Relaxed crystal structures

La5N4H (C2/m), relaxed in r2SCAN:
{"group": "C2/m", "cell": {"a": 12.425, "b": 3.728, "c": 9.225, "beta": 119.92}, "sites": [["La", "2a", 0, 0, 0], ["La", "4i", 0.2059, 0, 0.812], ["La", "4i", 0.3941, 0, 0.6121], ["N", "4i", 0.1969, 0, 0.3098], ["N", "4i", 0.3935, 0, 0.0957], ["H", "2c", 0, 0, 0.5]]}

La6WN8 (Fm-3m), relaxed in r2SCAN:
{"group": "Fm-3m", "cell": {"a": 10.227}, "sites": [["La", "24d", 0, 0.25, 0.25], ["W", "4a", 0, 0, 0], ["N", "8c", 0.25, 0.25, 0.25], ["N", "24e", 0.2052, 0, 0]]}

La6UN8 (Fm-3m), relaxed in r2SCAN:
{"group": "Fm-3m", "cell": {"a": 10.442}, "sites": [["La", "24d", 0, 0.25, 0.25], ["U", "4a", 0, 0, 0], ["N", "8c", 0.25, 0.25, 0.25], ["N", "24e", 0.2111, 0, 0]]}

Ca3La5N7 (R3m), relaxed in r2SCAN:
{"group": "R3m", "cell": {"a": 7.394, "c": 17.972}, "sites": [["Ca", "9b", 0.1814, 0.8186, 0.0893], ["La", "9b", 0.829, 0.171, 0.9149], ["La", "3a", 0, 0, 0.2483], ["La", "3a", 0, 0, 0.7499], ["N", "3a", 0, 0, 0.5096], ["N", "9b", 0.8296, 0.1704, 0.172], ["N", "9b", 0.5008, 0.4992, 0.0008]]}

La3N4H3 (Fm-3m), relaxed in r2SCAN:
{"group": "Fm-3m", "cell": {"a": 10.565}, "sites": [["La", "24d", 0, 0.25, 0.25], ["N", "8c", 0.25, 0.25, 0.25], ["N", "24e", 0.2414, 0, 0], ["H", "24e", 0.1434, 0, 0]]}

La3N4H3 (I4mm), relaxed in r2SCAN:
{"group": "I4mm", "cell": {"a": 7.414, "c": 10.699}, "sites": [["La", "4b", 0, 0.5, 0], ["La", "8c", 0.2499, 0.2499, 0.2525], ["N", "4b", 0, 0.5, 0.2675], ["N", "8c", 0.2399, 0.2399, 0.0179], ["H", "8c", 0.1411, 0.1411, 0.0162], ["N", "2a", 0, 0, 0.7735], ["H", "2a", 0, 0, 0.87], ["N", "2a", 0, 0, 0.2802], ["H", "2a", 0, 0, 0.3772]]}

La3N4H3 (R3m), relaxed in r2SCAN:
{"group": "R3m", "cell": {"a": 7.501, "c": 9.01}, "sites": [["La", "9b", 0.4988, 0.5012, 0], ["N", "3a", 0, 0, 0.4788], ["N", "9b", 0.8404, 0.1596, 0.137], ["H", "9b", 0.9052, 0.0948, 0.0703]]}

La2N3H3 (C2/m), relaxed in r2SCAN:
{"group": "C2/m", "cell": {"a": 6.729, "b": 11.379, "c": 6.537, "beta": 111.42}, "sites": [["La", "2a", 0, 0, 0], ["La", "2d", 0, 0.5, 0.5], ["La", "4g", 0, 0.3298, 0], ["N", "4i", 0.2953, 0, 0.7826], ["N", "8j", 0.247, 0.35, 0.7811], ["H", "4i", 0.1574, 0, 0.6449], ["H", "8j", 0.1918, 0.2857, 0.6619]]}

La3N4H3 (P2), relaxed in r2SCAN:
{"group": "P2", "cell": {"a": 7.517, "b": 5.223, "c": 3.806, "beta": 91.69}, "sites": [["La", "1c", 0.5, 0, 0], ["La", "2e", 0.2439, 0.4995, 0.5303], ["N", "1a", 0, 0.4647, 0], ["N", "1c", 0.5, 0.4925, 0], ["N", "2e", 0.2806, 0.9917, 0.5139], ["H", "1a", 0, 0.266, 0], ["H", "2e", 0.1643, 0.9932, 0.3618]]}

La2N3H3 (P-1), relaxed in r2SCAN:
{"group": "P-1", "cell": {"a": 6.739, "b": 6.508, "c": 6.47, "alpha": 99.62, "beta": 100.16, "gamma": 119.81}, "sites": [["La", "1a", 0, 0, 0], ["La", "1h", 0.5, 0.5, 0.5], ["La", "2i", 0.6743, 0.3346, 0.0186], ["N", "2i", 0.8939, 0.594, 0.7827], ["N", "2i", 0.2929, 0.2901, 0.7833], ["N", "2i", 0.5924, 0.8998, 0.7757], ["H", "2i", 0.895, 0.4718, 0.659], ["H", "2i", 0.2044, 0.1228, 0.661], ["H", "2i", 0.6202, 0.9871, 0.6546]]}

La3N4H3 (P2/m), relaxed in r2SCAN:
{"group": "P2/m", "cell": {"a": 7.524, "b": 10.433, "c": 3.809, "beta": 91.71}, "sites": [["La", "1d", 0.5, 0, 0], ["La", "1e", 0.5, 0.5, 0], ["La", "4o", 0.2438, 0.2505, 0.5302], ["N", "2i", 0, 0.2346, 0], ["N", "2j", 0.5, 0.2505, 0], ["N", "2m", 0.2818, 0, 0.5145], ["N", "2n", 0.28, 0.5, 0.5125], ["H", "2i", 0, 0.1351, 0], ["H", "2m", 0.1647, 0, 0.3658], ["H", "2n", 0.1648, 0.5, 0.3571]]}

La2N3H3 (Fddd), relaxed in r2SCAN:
{"group": "Fddd", "origin": 2, "cell": {"a": 10.955, "b": 7.51, "c": 22.741}, "sites": [["La", "16g", 0.125, 0.125, 0.0402], ["La", "16g", 0.125, 0.125, 0.376], ["N", "16f", 0.125, 0.9132, 0.125], ["N", "32h", 0.1417, 0.8547, 0.4496], ["H", "16f", 0.125, 0.7761, 0.125], ["H", "32h", 0.1085, 0.94, 0.4816]]}

La2N3H3 (Pnma), relaxed in r2SCAN:
{"group": "Pbnm", "cell": {"a": 10.057, "b": 10.039, "c": 3.8}, "sites": [["La", "4c", 0.3332, 0.9797, 0.25], ["La", "4c", 0.5387, 0.3362, 0.25], ["N", "4c", 0.8715, 0.0541, 0.25], ["N", "4c", 0.5588, 0.8878, 0.25], ["N", "4c", 0.1905, 0.2242, 0.25], ["H", "4c", 0.8281, 0.1469, 0.25], ["H", "4c", 0.642, 0.8286, 0.25], ["H", "4c", 0.292, 0.2303, 0.25]]}
